Relaxed surfaces of Mn2Co3Si (P63/mmc)

Miller indices refer to the conventional cell with roughly a = 4.7 Å, c = 7.4 Å. A slab's termination, or an adsorbate's site, needn't be the most stable one. Unless it was free, the lattice is the bulk crystal's, which may come from another functional.

A (11-20) slab (30 Co, 20 Mn and 10 Si atoms, net moment 127.7 μB), relaxed in r2SCAN:
60
Lattice="7.6103 0 0 0 8.1521 0 0 0 25.9827" pbc="T T F"
Co 1.903 3.526 7.177
Co 5.708 4.626 7.177
Co 1.903 1.372 8.337
Co 5.708 6.78 8.337
Si 0 0 8.384
Si 3.805 0 8.384
Mn 4.284 2.704 8.362
Mn 7.132 2.704 8.362
Mn 0.479 5.448 8.362
Mn 3.326 5.448 8.362
Co 5.708 0.739 9.389
Co 1.903 3.39 9.378
Co 5.708 4.762 9.378
Co 1.903 7.413 9.389
Mn 0.501 1.358 10.658
Mn 3.304 1.358 10.658
Co 5.708 2.664 10.66
Si 0 4.076 10.66
Si 3.805 4.076 10.66
Co 1.903 5.488 10.66
Mn 4.306 6.795 10.658
Mn 7.11 6.795 10.658
Co 5.708 0.704 11.776
Co 1.903 3.384 11.846
Co 5.708 4.768 11.846
Co 1.903 7.448 11.776
Si 0 0 12.991
Si 3.805 0 12.991
Co 1.903 1.389 12.991
Mn 4.292 2.718 12.991
Mn 7.123 2.718 12.991
Mn 0.487 5.434 12.991
Mn 3.318 5.434 12.991
Co 5.708 6.763 12.991
Co 1.903 3.384 14.137
Co 5.708 4.768 14.137
Co 5.708 0.704 14.207
Co 1.903 7.448 14.207
Mn 0.501 1.358 15.325
Mn 3.304 1.358 15.325
Co 5.708 2.664 15.323
Si 0 4.076 15.323
Si 3.805 4.076 15.323
Co 1.903 5.488 15.323
Mn 4.306 6.795 15.325
Mn 7.11 6.795 15.325
Co 5.708 0.739 16.594
Co 1.903 3.39 16.604
Co 5.708 4.762 16.604
Co 1.903 7.413 16.594
Si 0 0 17.599
Si 3.805 0 17.599
Co 1.903 1.372 17.646
Mn 4.284 2.704 17.621
Mn 7.132 2.704 17.621
Mn 0.479 5.448 17.621
Mn 3.326 5.448 17.621
Co 5.708 6.78 17.646
Co 1.903 3.526 18.805
Co 5.708 4.626 18.805

A (11-20) slab (30 Co, 20 Mn and 10 Si atoms, net moment 126.7 μB), relaxed in r2SCAN with the first 24 atoms held:
60
Lattice="7.6103 0 0 0 8.1521 0 0 0 24.9017" pbc="T T F"
Si 0 0 10.702
Si 3.805 0 10.702
Co 1.903 1.395 10.702
Mn 4.295 2.717 10.702
Mn 7.12 2.717 10.702
Mn 0.49 5.435 10.702
Mn 3.315 5.435 10.702
Co 5.708 6.757 10.702
Co 1.903 3.378 11.847
Co 5.708 4.774 11.847
Co 5.708 0.698 11.91
Co 1.903 7.454 11.91
Mn 0.49 1.359 13.055
Mn 3.315 1.359 13.055
Co 5.708 2.681 13.055
Si 0 4.076 13.055
Si 3.805 4.076 13.055
Co 1.903 5.472 13.055
Mn 4.295 6.793 13.055
Mn 7.12 6.793 13.055
Co 5.708 0.698 14.2
Co 1.903 7.454 14.2
Co 1.903 3.378 14.264
Co 5.708 4.774 14.264
Co 5.708 0.435 7.229
Co 1.903 7.717 7.229
Co 1.903 3.027 7.311
Co 5.708 5.125 7.311
Si 0 4.076 8.184
Si 3.805 4.076 8.184
Co 5.708 2.64 8.297
Co 1.903 5.512 8.297
Mn 0.454 1.357 8.413
Mn 3.351 1.357 8.413
Mn 4.259 6.795 8.413
Mn 7.156 6.795 8.413
Co 5.708 0.69 9.453
Co 1.903 3.402 9.535
Co 5.708 4.75 9.535
Co 1.903 7.463 9.453
Si 0 0 15.42
Si 3.805 0 15.42
Co 1.903 1.407 15.382
Mn 4.316 2.728 15.384
Mn 7.099 2.728 15.384
Mn 0.511 5.424 15.384
Mn 3.294 5.424 15.384
Co 5.708 6.745 15.382
Co 1.903 3.371 16.633
Co 5.708 4.781 16.633
Co 5.708 0.714 16.704
Co 1.903 7.438 16.704
Mn 0.473 1.372 17.618
Mn 3.332 1.372 17.618
Mn 4.278 6.78 17.618
Mn 7.137 6.78 17.618
Co 5.708 2.684 17.704
Si 0 4.076 17.654
Si 3.805 4.076 17.654
Co 1.903 5.468 17.704

A (10-11) slab (36 Co, 24 Mn and 12 Si atoms, net moment 151.9 μB), relaxed in r2SCAN:
72
Lattice="8.9481 0 0 -2.4756 9.0818 0 0 0 25.0593" pbc="T T F"
Si 3.214 0.869 7.343
Co 1.028 0.277 7.541
Co 0.107 4.906 7.645
Mn 6.074 4.082 7.706
Mn 4.797 8.628 7.711
Mn 1.672 2.83 8.178
Mn 0.395 7.485 8.187
Co 4.915 0.083 8.627
Co 4.28 2.423 8.608
Co 3.575 4.632 8.634
Co 2.957 6.893 8.638
Si 5.199 6.279 8.925
Si 6.45 1.767 8.991
Co -0.813 3.443 9.122
Co -1.437 5.694 9.121
Co -0.225 1.155 9.176
Co -2.097 7.966 9.176
Mn 2.399 0.652 9.838
Mn 1.193 5.206 9.798
Co 3.027 3.266 10.386
Mn 5.641 3.976 10.405
Co 1.784 7.802 10.388
Mn 4.403 8.519 10.418
Si 0.735 2.661 10.743
Si -0.494 7.161 10.743
Mn 4.817 1.314 11.116
Co 7.459 2.036 11.076
Mn 3.573 5.852 11.112
Co 6.2 6.563 11.052
Mn 0.333 0.085 11.714
Mn -0.899 4.638 11.691
Co 2.378 1.84 12.238
Co 1.74 4.162 12.245
Co 0.498 8.702 12.247
Co 1.128 6.375 12.255
Si 3.999 3.537 12.532
Si 2.757 8.061 12.528
Co 6.854 0.676 12.821
Co 6.257 2.897 12.812
Co 5.627 5.223 12.805
Co 5.016 7.436 12.814
Mn -0.05 2.431 13.345
Mn -1.293 6.96 13.368
Mn 4.414 1.202 13.944
Mn 3.183 5.746 13.947
Co 1.773 0.48 13.983
Co 0.556 5.036 14.007
Si 7.25 4.437 14.317
Si 6.021 8.937 14.316
Mn 2.353 3.079 14.642
Co 4.972 3.796 14.671
Mn 1.115 7.622 14.654
Co 3.729 8.332 14.673
Mn 6.832 1.864 15.221
Mn 5.563 6.392 15.262
Co 0.508 1.362 15.883
Co -0.096 3.632 15.883
Co -0.755 5.904 15.939
Co -1.379 8.155 15.937
Si 2.782 0.749 16.068
Si 1.557 5.319 16.134
Co 4.317 2.434 16.433
Co 3.799 4.705 16.421
Co 3.181 6.966 16.426
Co 4.952 0.093 16.452
Mn 6.361 4.114 16.872
Mn 5.084 8.768 16.881
Mn 1.959 2.97 17.349
Co 6.649 6.692 17.414
Mn 0.682 7.517 17.354
Co 8.204 2.24 17.518
Si 6.018 1.648 17.716

A (0001) slab (24 Co, 16 Mn and 8 Si atoms, net moment 99.3 μB), relaxed in r2SCAN:
48
Lattice="4.7066 0 0 0 8.1521 0 0 0 29.5005" pbc="T T F"
Si 0 8.142 7.243
Mn 2.353 1.223 7.753
Mn 0 5.501 7.757
Co 0 1.439 9.035
Co 1.168 3.389 9.013
Co 3.538 3.389 9.013
Co 2.353 5.403 9.03
Co 1.228 7.412 9.088
Co 3.479 7.412 9.088
Mn 0 5.42 10.436
Mn 2.353 1.361 10.452
Si 0 0.029 10.916
Si 2.353 4.059 10.941
Mn 0 2.705 11.434
Mn 2.353 6.795 11.442
Co 2.353 2.67 12.841
Co 1.142 4.776 12.838
Co 3.565 4.776 12.838
Co 0 6.759 12.85
Co 1.207 0.692 12.853
Co 3.499 0.692 12.853
Mn 0 2.715 14.254
Mn 2.353 6.796 14.256
Si 2.353 4.075 14.737
Si 0 0.001 14.763
Mn 2.353 1.361 15.246
Mn 0 5.432 15.244
Co 1.146 3.384 16.647
Co 3.561 3.384 16.647
Co 0 1.406 16.659
Co 2.353 5.469 16.651
Co 1.211 7.452 16.663
Co 3.495 7.452 16.663
Mn 2.353 1.371 18.067
Mn 0 5.433 18.059
Si 0 0.017 18.559
Si 2.353 4.047 18.584
Mn 0 2.715 19.048
Mn 2.353 6.808 19.064
Co 1.126 4.816 20.412
Co 3.581 4.816 20.412
Co 1.185 0.687 20.487
Co 3.521 0.687 20.487
Co 2.353 2.637 20.465
Co 0 6.825 20.47
Mn 0 2.853 21.748
Mn 2.353 6.727 21.743
Si 2.353 4.087 22.257

A (10-10) slab (36 Co, 24 Mn and 12 Si atoms, net moment 150.1 μB), relaxed in r2SCAN:
72
Lattice="7.6103 0 0 0 9.4132 0 0 0 26.5081" pbc="T T F"
Si 3.811 0.01 7.373
Si 7.604 0.01 7.373
Co 5.708 1.199 7.872
Co 5.708 3.539 7.916
Co 5.708 5.875 7.91
Co 5.708 8.221 7.864
Co 1.903 0.007 8.445
Co 1.903 4.703 8.502
Mn 0.463 2.288 8.564
Mn 3.342 2.288 8.564
Mn 0.462 7.131 8.552
Mn 3.344 7.131 8.552
Co 5.708 2.362 9.823
Mn 4.29 4.709 9.822
Mn 7.125 4.709 9.822
Co 5.708 7.056 9.814
Mn 4.307 0.002 9.957
Mn 7.108 0.002 9.957
Co 1.903 3.551 10.429
Co 1.903 5.867 10.42
Co 1.903 1.115 10.545
Co 1.903 8.302 10.534
Si 0.011 2.358 11.229
Si 3.794 2.358 11.229
Si 0.009 7.055 11.224
Si 3.796 7.055 11.224
Co 5.708 1.161 11.949
Co 5.708 3.558 11.918
Co 5.708 5.847 11.907
Co 5.708 8.262 11.936
Mn 0.5 4.701 12.545
Mn 3.306 4.701 12.545
Mn 0.493 0.008 12.603
Mn 3.312 0.008 12.603
Co 1.903 2.357 12.61
Co 1.903 7.061 12.596
Co 5.708 4.703 13.898
Mn 4.298 7.052 13.905
Mn 7.117 7.052 13.905
Co 5.708 9.412 13.912
Mn 4.305 2.359 13.963
Mn 7.111 2.359 13.963
Co 1.903 1.212 14.601
Co 1.903 3.502 14.59
Co 1.903 5.899 14.559
Co 1.903 8.211 14.572
Si 3.814 0.004 15.285
Si 7.601 0.004 15.285
Si 3.816 4.702 15.279
Si 7.599 4.702 15.279
Co 5.708 5.945 15.963
Co 5.708 8.171 15.974
Co 5.708 1.193 16.088
Co 5.708 3.508 16.079
Mn 0.502 7.057 16.551
Mn 3.303 7.057 16.551
Co 1.903 0.004 16.694
Mn 0.485 2.351 16.686
Mn 3.32 2.351 16.686
Co 1.903 4.698 16.685
Mn 4.268 4.772 17.945
Mn 7.147 4.772 17.945
Co 5.708 2.357 18.006
Mn 4.267 9.342 17.956
Mn 7.149 9.342 17.956
Co 5.708 7.053 18.063
Co 1.903 1.185 18.598
Co 1.903 3.521 18.592
Co 1.903 5.861 18.636
Co 1.903 8.252 18.644
Si 0.006 7.05 19.135
Si 3.799 7.05 19.135

A (10-12) slab (24 Co, 16 Mn and 8 Si atoms, net moment 101.1 μB), relaxed in r2SCAN:
48
Lattice="4.7066 0 0 0 11.1522 0 0 0 25.1955" pbc="T T F"
Mn 0 2.836 7.353
Co 1.179 0.468 7.604
Co 3.528 0.468 7.604
Mn 2.353 9.182 7.976
Co 0 5.546 8.064
Si 0 7.826 8.37
Si 2.353 2.245 8.463
Co 0 10.116 8.824
Mn 2.353 6.471 9.043
Co 1.166 4.074 9.305
Co 3.54 4.074 9.305
Mn 0 1.543 9.751
Mn 2.353 11.076 9.924
Co 1.206 8.562 10.311
Co 3.501 8.562 10.311
Mn 0 6.129 10.635
Co 2.353 2.502 10.791
Si 2.353 4.792 11.212
Si 0 10.392 11.163
Co 2.353 7.12 11.671
Mn 0 3.476 11.782
Co 1.208 1.043 12.122
Co 3.498 1.043 12.122
Mn 2.353 9.735 12.49
Mn 0 8.059 12.705
Co 1.145 5.599 13.074
Co 3.561 5.599 13.074
Mn 2.353 3.166 13.413
Co 0 10.674 13.525
Si 0 1.849 13.983
Si 2.353 7.402 14.032
Co 0 4.139 14.404
Mn 2.353 0.512 14.561
Co 1.147 9.231 14.884
Co 3.559 9.231 14.884
Mn 0 6.717 15.272
Mn 2.353 5.098 15.444
Co 1.187 2.567 15.891
Co 3.52 2.567 15.891
Mn 0 0.17 16.152
Co 2.353 7.678 16.372
Si 0 4.396 16.733
Si 2.353 9.967 16.826
Co 2.353 1.095 17.131
Mn 0 8.611 17.22
Co 1.174 6.173 17.591
Co 3.532 6.173 17.591
Mn 2.353 3.805 17.842

A (11-22) slab (36 Co, 24 Mn and 12 Si atoms, net moment 151.1 μB), relaxed in r2SCAN with the first 24 atoms held:
72
Lattice="8.1521 0 0 0 8.9481 0 0 0 25.5459" pbc="T T F"
Mn 2.717 0.344 11.143
Mn 1.359 4.818 11.143
Si 0 0.761 11.401
Co 3.378 2.981 11.428
Co 7.454 3.014 11.374
Si 4.076 5.235 11.401
Co 0.698 7.455 11.428
Co 4.774 7.488 11.374
Mn 5.435 1.178 11.659
Mn 6.793 5.652 11.659
Co 1.395 2.379 12.402
Co 2.681 6.853 12.402
Mn 5.435 3.58 13.144
Mn 6.793 8.054 13.144
Co 7.454 1.743 13.429
Co 3.378 1.777 13.375
Si 0 3.997 13.402
Co 4.774 6.217 13.429
Co 0.698 6.251 13.375
Si 4.076 8.471 13.402
Mn 2.717 4.414 13.66
Mn 1.359 8.888 13.66
Co 5.472 1.141 14.403
Co 6.757 5.615 14.403
Mn 2.713 2.783 7.258
Mn 1.363 7.257 7.258
Si 8.132 3.244 7.408
Si 4.097 7.718 7.408
Co 0.547 1.009 7.471
Co 4.925 1.031 7.481
Co 3.529 5.483 7.471
Co 7.303 5.505 7.481
Mn 5.444 3.611 7.764
Mn 6.784 8.085 7.764
Co 2.644 0.397 8.314
Co 1.432 4.871 8.314
Mn 6.815 1.585 9.173
Mn 5.413 6.059 9.173
Co 3.397 4.263 9.347
Co 0.679 8.737 9.347
Si 4.054 1.979 9.396
Co 7.441 4.233 9.439
Si 0.022 6.454 9.396
Co 4.787 8.707 9.439
Mn 1.351 2.433 9.667
Mn 2.725 6.907 9.667
Co 5.46 3.597 10.439
Co 6.768 8.071 10.439
Mn 1.329 2.352 15.137
Mn 2.747 6.826 15.137
Co 3.378 0.494 15.445
Co 7.471 0.537 15.362
Si 4.059 2.767 15.395
Co 0.698 4.968 15.445
Co 4.757 5.011 15.362
Si 0.017 7.241 15.395
Mn 6.787 3.157 15.664
Mn 5.441 7.631 15.664
Co 2.656 4.372 16.448
Co 1.42 8.846 16.448
Mn 5.477 1.092 17.124
Mn 6.751 5.566 17.124
Si 0.01 1.47 17.45
Co 0.591 3.728 17.358
Co 4.808 3.696 17.377
Si 4.066 5.944 17.45
Co 3.485 8.202 17.358
Co 7.42 8.17 17.377
Mn 2.708 1.966 17.537
Mn 1.368 6.44 17.537
Co 6.736 3.126 18.31
Co 5.492 7.601 18.31

A (11-21) slab (30 Co, 20 Mn and 10 Si atoms, net moment 126.4 μB), relaxed in r2SCAN with the first 21 atoms held:
60
Lattice="8.1521 0 0 4.076 7.9658 0 0 0 25.4908" pbc="T T F"
Mn 5.435 5.412 10.93
Si 8.152 5.88 11.074
Mn 10.869 6.349 11.219
Co 3.378 3.724 11.606
Co 6.757 7.698 11.637
Co 7.454 3.705 11.667
Mn 6.793 1.081 12.054
Si 4.076 1.55 12.199
Mn 1.359 2.018 12.343
Co 4.774 7.36 12.73
Co 5.472 3.367 12.761
Co 8.85 7.341 12.791
Mn 9.511 4.717 13.178
Si 4.076 5.185 13.323
Mn 6.793 5.653 13.468
Co 3.378 3.01 13.915
Co 7.454 3.029 13.854
Co 10.833 7.003 13.885
Mn 2.717 0.386 14.302
Si 8.152 0.854 14.447
Mn 5.435 1.323 14.592
Co 2.695 1.034 7.219
Co 7.578 5.508 7.307
Mn 6.75 2.409 7.738
Si 4.085 2.864 7.772
Mn 9.502 3.383 7.965
Co 4.675 0.675 8.265
Co 0.748 0.836 8.288
Co 5.445 4.748 8.266
Mn 9.551 6.138 8.76
Si 4.086 6.583 8.835
Mn 6.75 7.081 8.999
Co 3.371 4.429 9.301
Co 7.467 4.43 9.268
Co 6.741 0.405 9.35
Mn 2.716 1.781 9.847
Si 8.121 2.239 9.986
Mn 5.416 2.713 10.153
Co 4.786 0.099 10.477
Co 9.57 4.065 10.528
Co 0.686 0.073 10.57
Co 1.407 2.668 14.965
Co 8.862 6.658 14.984
Co 4.767 6.633 15.076
Mn 5.42 4.027 15.364
Si 8.127 4.506 15.555
Mn 2.715 4.953 15.673
Co 3.346 2.274 16.2
Co 7.446 2.311 16.207
Co 6.741 6.326 16.199
Mn 10.855 7.668 16.512
Si 4.074 0.124 16.718
Mn 1.375 0.587 16.777
Co 5.431 1.977 17.219
Co 9.031 5.858 17.193
Co 4.594 6.001 17.21
Mn 9.482 3.311 17.506
Si 4.053 3.867 17.668
Mn 6.744 4.311 17.781
Co 7.588 1.459 18.23

A (20-23) slab (42 Co, 28 Mn and 14 Si atoms, net moment 176.9 μB), relaxed in r2SCAN with the first 33 atoms held:
84
Lattice="4.7066 0 0 2.3533 19.5241 0 0 0 26.5452" pbc="T T F"
Co 3.562 18.431 11.036
Co 5.851 18.431 11.036
Mn 2.353 11.397 11.461
Mn 4.707 5.113 11.642
Si 4.707 0.827 11.684
Mn 2.353 16.065 11.726
Mn 4.707 9.781 11.906
Co 1.209 2.747 12.331
Co 3.498 2.747 12.331
Co 4.707 12.475 12.375
Si 4.707 14.832 12.478
Co 1.145 7.393 12.625
Co 3.562 7.393 12.625
Co 4.707 17.189 12.582
Mn 2.353 0.358 13.05
Mn 2.353 13.599 13.23
Mn 2.353 5.027 13.315
Si 2.353 9.313 13.273
Mn 2.353 18.267 13.495
Co 3.562 11.233 13.92
Co 5.851 11.233 13.92
Co 4.707 1.436 13.963
Si 4.707 3.793 14.067
Co 4.707 6.151 14.171
Co 3.498 15.878 14.214
Co 5.915 15.878 14.214
Mn 4.707 8.844 14.639
Mn 2.353 2.56 14.819
Mn 4.707 13.512 14.904
Si 4.707 17.798 14.861
Mn 2.353 7.229 15.084
Co 1.145 0.194 15.509
Co 3.562 0.194 15.509
Mn 4.707 3.947 7.376
Co 1.177 1.615 7.977
Co 3.529 1.615 7.977
Co 4.707 7.493 7.964
Si 2.353 3.549 8.546
Mn 2.353 7.68 8.627
Mn 4.707 18.738 8.646
Mn 2.353 12.199 8.883
Co 1.113 5.473 9.09
Co 3.594 5.473 9.09
Si 2.353 17.403 9.239
Co 2.353 15.086 9.266
Co 4.707 0.242 9.37
Co 3.547 9.852 9.371
Co 5.866 9.852 9.371
Mn 4.707 2.943 9.908
Si 4.707 11.775 10.069
Mn 4.707 16.158 10.094
Mn 2.353 1.367 10.315
Mn 4.707 7.595 10.296
Co 3.529 13.77 10.67
Co 5.884 13.77 10.67
Co 2.353 4.039 10.807
Si 2.353 6.326 10.914
Co 2.353 8.746 10.993
Co 2.353 9.897 15.561
Si 2.353 12.261 15.659
Co 2.353 14.608 15.735
Co 1.178 4.81 15.861
Co 3.529 4.81 15.861
Mn 2.353 17.294 16.222
Si 4.707 6.79 16.417
Mn 4.707 11.052 16.377
Mn 4.707 2.455 16.455
Mn 4.707 15.721 16.619
Co 1.215 8.599 17.134
Co 3.491 8.599 17.134
Co 4.707 18.398 17.173
Si 2.353 1.212 17.313
Co 2.353 3.515 17.281
Co 3.538 13.266 17.434
Co 5.875 13.266 17.434
Mn 2.353 6.274 17.65
Mn 2.353 19.436 17.902
Si 2.353 15.198 18
Mn 2.353 10.865 18.054
Co 3.527 17.079 18.595
Co 5.886 17.079 18.595
Si 4.707 9.773 18.657
Co 4.707 12.021 18.886
Mn 4.707 14.78 19.178

A (10-13) slab (30 Co, 20 Mn and 10 Si atoms, net moment 126.4 μB), relaxed in r2SCAN with the first 20 atoms held:
60
Lattice="4.7066 0 0 2.3533 14.4028 0 0 0 24.8496" pbc="T T F"
Mn 2.353 10.048 10.428
Co 3.498 12.54 10.54
Co 5.915 12.54 10.54
Mn 2.353 0.598 10.672
Co 4.707 4.201 11.249
Si 2.353 7.482 11.447
Co 4.707 10.763 11.646
Mn 2.353 14.365 12.223
Co 1.209 2.423 12.355
Co 3.498 2.423 12.355
Mn 2.353 4.916 12.467
Si 4.707 12.953 12.524
Mn 4.707 6.587 12.582
Co 3.562 9.079 12.694
Co 5.851 9.079 12.694
Mn 2.353 11.54 12.826
Co 2.353 0.74 13.402
Si 4.707 4.021 13.601
Co 2.353 7.302 13.8
Mn 4.707 10.905 14.376
Si 2.353 14.268 7.308
Co 2.353 3.33 7.408
Mn 4.707 6.897 8.036
Si 2.353 5.477 8.17
Co 3.531 9.364 8.192
Co 5.882 9.364 8.192
Co 1.186 1.629 8.342
Co 3.52 1.629 8.342
Mn 2.353 11.846 8.265
Mn 4.707 13.67 8.283
Mn 4.707 4.004 8.548
Co 2.353 7.641 9.063
Si 4.707 11.096 9.131
Co 2.353 14.224 9.591
Mn 2.353 3.405 10.042
Co 1.15 5.861 10.21
Co 3.557 5.861 10.21
Mn 4.707 8.392 10.316
Si 4.707 1.985 10.362
Co 3.493 13.359 14.492
Co 5.92 13.359 14.492
Mn 4.707 1.481 14.613
Mn 2.353 3.109 14.737
Si 2.353 9.519 14.654
Co 1.205 5.639 14.838
Co 3.501 5.639 14.838
Mn 4.707 8.084 14.978
Co 2.353 11.694 15.648
Si 2.353 0.455 15.87
Co 4.707 3.871 15.988
Mn 2.353 7.512 16.492
Co 3.544 9.917 16.619
Co 5.869 9.917 16.619
Mn 4.707 12.318 16.669
Mn 2.353 14.13 16.751
Co 1.182 2.156 16.867
Co 3.525 2.156 16.867
Si 4.707 6.05 16.876
Mn 2.353 4.613 17.015
Co 4.707 8.226 17.601

A (21-30) slab (42 Co, 28 Mn and 14 Si atoms, net moment 178.3 μB), relaxed in r2SCAN:
84
Lattice="7.6103 0 0 0 12.4525 0 0 0 24.5506" pbc="T T F"
Co 5.708 5.133 7.266
Mn 4.258 11.522 7.312
Mn 7.157 11.522 7.312
Co 1.903 4.105 7.448
Co 1.903 10.254 7.492
Co 5.708 1.374 7.838
Si 0.005 8.89 7.773
Si 3.8 8.89 7.773
Co 5.708 7.518 7.916
Mn 0.477 6.24 8.237
Mn 3.328 6.24 8.237
Co 1.903 12.355 8.169
Co 5.708 9.786 8.634
Mn 4.289 3.549 8.742
Mn 7.127 3.549 8.742
Co 1.903 2.248 8.854
Co 1.903 8.351 8.901
Si 0.035 0.906 9.21
Si 3.77 0.906 9.21
Co 5.708 5.793 9.384
Co 5.708 11.981 9.431
Co 1.903 4.426 9.628
Mn 0.515 10.651 9.759
Mn 3.29 10.651 9.759
Co 5.708 1.814 10.203
Mn 4.303 8.004 10.247
Mn 7.113 8.004 10.247
Co 1.903 6.724 10.506
Co 1.903 0.433 10.557
Si 0.012 5.318 10.755
Si 3.793 5.318 10.755
Co 5.708 10.259 10.925
Co 5.708 3.968 11.016
Co 1.903 8.851 11.246
Mn 0.502 2.677 11.254
Mn 3.303 2.677 11.254
Mn 4.303 0.015 11.73
Mn 7.112 0.015 11.73
Co 5.708 6.243 11.779
Co 1.903 11.136 12.036
Co 1.903 4.887 12.063
Si 0 9.784 12.275
Si 3.805 9.784 12.275
Co 5.708 2.229 12.488
Co 5.708 8.433 12.515
Co 1.903 0.873 12.771
Mn 0.498 7.101 12.821
Mn 3.307 7.101 12.821
Mn 4.307 4.439 13.297
Mn 7.108 4.439 13.297
Co 5.708 10.717 13.305
Co 1.903 3.148 13.535
Co 1.903 9.309 13.625
Si 3.817 1.798 13.796
Si 7.598 1.798 13.796
Co 5.708 0.392 14.045
Co 5.708 6.683 13.993
Co 1.903 5.302 14.348
Mn 0.498 11.564 14.303
Mn 3.307 11.564 14.303
Mn 4.32 8.917 14.791
Mn 7.095 8.917 14.791
Co 5.708 2.689 14.923
Co 1.903 7.587 15.119
Co 1.903 1.322 15.167
Si 3.84 6.21 15.34
Si 7.575 6.21 15.34
Co 5.708 11.217 15.649
Co 5.708 4.868 15.697
Mn 0.484 3.566 15.809
Mn 3.322 3.566 15.809
Co 1.903 9.782 15.917
Mn 4.282 0.876 16.314
Mn 7.133 0.876 16.314
Co 5.708 7.213 16.382
Co 1.903 12.05 16.635
Co 1.903 5.741 16.713
Si 3.81 10.678 16.778
Si 7.606 10.678 16.778
Co 5.708 3.01 17.102
Co 5.708 9.314 17.059
Mn 0.453 8.046 17.238
Mn 3.352 8.046 17.238
Co 1.903 1.982 17.285

A (20-21) slab (36 Co, 24 Mn and 12 Si atoms, net moment 150.3 μB), relaxed in r2SCAN with the first 26 atoms held:
72
Lattice="4.7066 0 0 2.3533 15.7569 0 0 0 25.6369" pbc="T T F"
Si 2.353 2.621 10.622
Mn 2.353 14.825 11.077
Co 3.562 8.315 11.425
Co 5.851 8.315 11.425
Mn 4.707 10.797 11.405
Co 2.353 0.422 11.478
Si 2.353 6.297 11.607
Co 2.353 12.171 11.735
Mn 4.707 1.796 11.808
Co 1.145 4.279 11.789
Co 3.562 4.279 11.789
Mn 4.707 13.526 12.136
Si 2.353 9.972 12.591
Mn 4.707 6.419 13.046
Mn 2.353 2.392 13.374
Co 2.353 7.774 13.447
Co 3.562 15.666 13.393
Co 5.851 15.666 13.393
Si 2.353 13.648 13.575
Co 4.707 3.766 13.704
Mn 4.707 9.147 13.777
Co 3.562 11.63 13.757
Co 5.851 11.63 13.757
Mn 2.353 5.12 14.105
Si 4.707 1.567 14.56
Mn 4.707 13.77 15.015
Mn 2.353 0.124 7.321
Mn 2.353 11.872 7.549
Co 4.707 1.666 7.607
Co 3.46 9.354 7.609
Co 5.953 9.354 7.609
Si 4.707 7.308 7.654
Co 4.707 13.369 7.764
Co 1.145 5.264 7.89
Co 3.561 5.264 7.89
Mn 2.353 2.882 7.953
Mn 2.353 14.558 8.284
Si 4.707 11.139 8.455
Mn 2.353 7.468 9.05
Co 1.142 0.982 9.434
Co 3.565 0.982 9.434
Mn 4.707 3.47 9.456
Co 4.707 8.843 9.509
Co 2.353 4.83 9.743
Si 4.707 14.696 9.656
Mn 2.353 10.191 9.827
Co 3.515 12.668 9.829
Co 5.898 12.668 9.829
Mn 4.707 6.174 10.17
Co 1.188 7.281 15.347
Co 3.518 7.281 15.347
Mn 2.353 9.761 15.355
Co 2.353 15.13 15.429
Si 4.707 5.25 15.55
Mn 2.353 0.751 15.662
Co 1.213 3.218 15.738
Co 3.494 3.218 15.738
Co 4.707 11.085 15.663
Mn 2.353 12.5 16.138
Si 4.707 8.808 16.724
Mn 2.353 5.396 16.914
Mn 4.707 1.316 17.295
Co 3.507 14.591 17.344
Co 5.906 14.591 17.344
Co 4.707 6.595 17.419
Si 4.707 12.622 17.49
Mn 2.353 8.073 17.635
Co 3.464 10.577 17.569
Co 5.949 10.577 17.569
Co 2.353 2.739 17.657
Mn 4.707 4.091 17.91
Si 2.353 0.574 18.254

A (11-23) slab (36 Co, 24 Mn and 12 Si atoms, net moment 151.5 μB), relaxed in r2SCAN with the first 29 atoms held:
72
Lattice="8.1521 0 0 4.076 10.3807 0 0 0 24.6081" pbc="T T F"
Mn 6.793 4.338 10.493
Co 1.395 0.983 10.59
Co 4.774 6.195 10.567
Co 8.85 6.152 10.614
Mn 10.869 8.009 10.688
Si 8.152 8.369 11.022
Co 3.378 0.205 11.43
Mn 5.435 8.728 11.355
Co 7.454 0.162 11.476
Co 2.681 5.374 11.453
Mn 5.435 2.019 11.551
Si 8.152 2.378 11.884
Mn 2.717 2.738 12.218
Co 4.774 4.552 12.339
Co 8.85 4.595 12.292
Co 9.548 9.764 12.316
Mn 6.793 6.409 12.414
Si 4.076 6.768 12.747
Mn 9.511 7.128 13.08
Co 6.757 3.773 13.178
Co 7.454 8.942 13.202
Co 11.53 8.985 13.155
Mn 1.359 0.418 13.276
Si 4.076 0.778 13.61
Mn 6.793 1.137 13.943
Co 4.774 2.995 14.018
Co 5.472 8.163 14.041
Co 8.85 2.951 14.064
Mn 2.717 4.808 14.139
Co 9.523 4.143 7.209
Co 8.899 9.487 7.248
Mn 6.654 0.9 7.394
Si 4.002 1.217 7.586
Mn 1.411 1.643 8.017
Co 3.306 3.436 8.025
Co 7.534 3.404 8.052
Co 10.821 8.624 8.144
Mn 5.423 5.167 8.215
Si 8.138 5.611 8.4
Co 5.472 2.603 8.849
Mn 2.664 5.959 8.756
Co 8.812 7.802 8.835
Co 4.679 7.755 8.913
Mn 6.838 9.593 9.014
Si 4.165 10.011 9.191
Co 7.437 1.826 9.705
Co 6.741 6.999 9.673
Mn 9.503 10.304 9.66
Co 3.397 1.767 9.799
Mn 9.509 3.67 9.855
Si 4.065 3.978 10.149
Si 8.142 5.154 14.51
Mn 5.434 5.486 14.772
Co 3.37 7.315 14.947
Co 7.45 7.363 14.851
Co 2.671 2.164 14.95
Mn 9.491 9.215 14.981
Si 4.142 9.54 15.408
Mn 6.842 9.957 15.611
Co 0.608 1.407 15.73
Co 4.738 1.381 15.811
Mn 6.76 3.181 15.836
Co 9.529 6.525 15.82
Si 4.126 3.604 16.205
Mn 9.525 3.978 16.419
Co 6.742 0.539 16.487
Co 7.21 5.698 16.544
Co 3.539 5.758 16.533
Mn 5.457 7.573 16.583
Si 8.073 7.895 17.057
Mn 10.727 8.261 17.228
Co 8.889 10.029 17.368
